Relaxed surfaces of NbSe5 (Cmcm)

Miller indices refer to the conventional cell with roughly a = 3.5 Å, b = 14.6 Å, c = 12.6 Å. A slab's termination, or an adsorbate's site, needn't be the most stable one. Unless it was free, the lattice is the bulk crystal's, which may come from another functional.

A (010) slab (4 Nb and 20 Se atoms), relaxed in r2SCAN+rVV10:
24
Lattice="3.5217 0 0 0 12.4821 0 0 0 26.3621" pbc="T T F"
Se 0 8.204 7.392
Se 0 10.519 7.392
Se 1.761 3.121 8.56
Nb 1.761 9.362 9.053
Se 0 0.79 9.236
Se 0 5.451 9.236
Se 1.761 7.027 10.326
Se 1.761 11.696 10.326
Nb 0 3.121 10.505
Se 0 9.362 10.995
Se 1.761 1.962 12.166
Se 1.761 4.279 12.166
Se 1.761 8.203 14.196
Se 1.761 10.52 14.196
Se 0 3.121 15.367
Nb 0 9.362 15.857
Se 1.761 0.786 16.036
Se 1.761 5.455 16.036
Se 0 7.031 17.126
Se 0 11.692 17.126
Nb 1.761 3.121 17.309
Se 1.761 9.362 17.802
Se 0 1.963 18.971
Se 0 4.278 18.971

A (041) slab (8 Nb and 40 Se atoms), relaxed in r2SCAN+rVV10 with the first 28 atoms held:
48
Lattice="3.5217 0 0 1.7609 25.8748 0 0 0 31.4872" pbc="T T F"
Se 1.761 17.131 11.728
Nb 1.761 19.718 12.343
Nb 3.522 13.314 12.58
Se 3.522 15.901 13.195
Se 3.522 21.272 13.641
Se 3.522 7.164 13.75
Se 1.761 9.592 13.783
Se 1.761 1.952 13.955
Se 3.522 19.037 14.25
Se 3.522 11.396 14.422
Se 1.761 13.825 14.455
Se 3.522 25.591 14.564
Se 1.761 5.088 15.01
Nb 1.761 7.675 15.625
Nb 3.522 1.271 15.862
Se 3.522 3.858 16.477
Se 3.522 9.23 16.923
Se 1.761 20.996 17.033
Se 3.522 23.424 17.065
Se 3.522 15.784 17.237
Se 3.522 6.994 17.533
Se 1.761 1.782 17.737
Se 1.761 25.228 17.705
Se 3.522 13.548 17.846
Se 3.522 18.92 18.293
Nb 3.522 21.507 18.908
Nb 1.761 15.103 19.144
Se 1.761 17.69 19.759
Se 3.522 0.189 7.503
Se 1.761 23.805 8.07
Nb 3.522 25.328 9.407
Se 3.522 19.322 10.433
Se 1.761 21.659 10.55
Se 1.761 13.998 10.677
Se 3.522 0.401 10.997
Se 3.522 23.463 11.229
Se 1.761 11.761 11.279
Se 1.761 23.06 20.208
Se 3.522 11.403 20.347
Se 1.761 8.744 20.373
Se 1.761 20.823 20.811
Se 1.761 13.189 20.975
Se 3.522 15.469 21.068
Se 3.522 6.837 21.644
Nb 3.522 9.453 22.204
Se 1.761 5.754 23.026
Se 1.761 10.964 23.542
Se 1.761 8.663 24.037
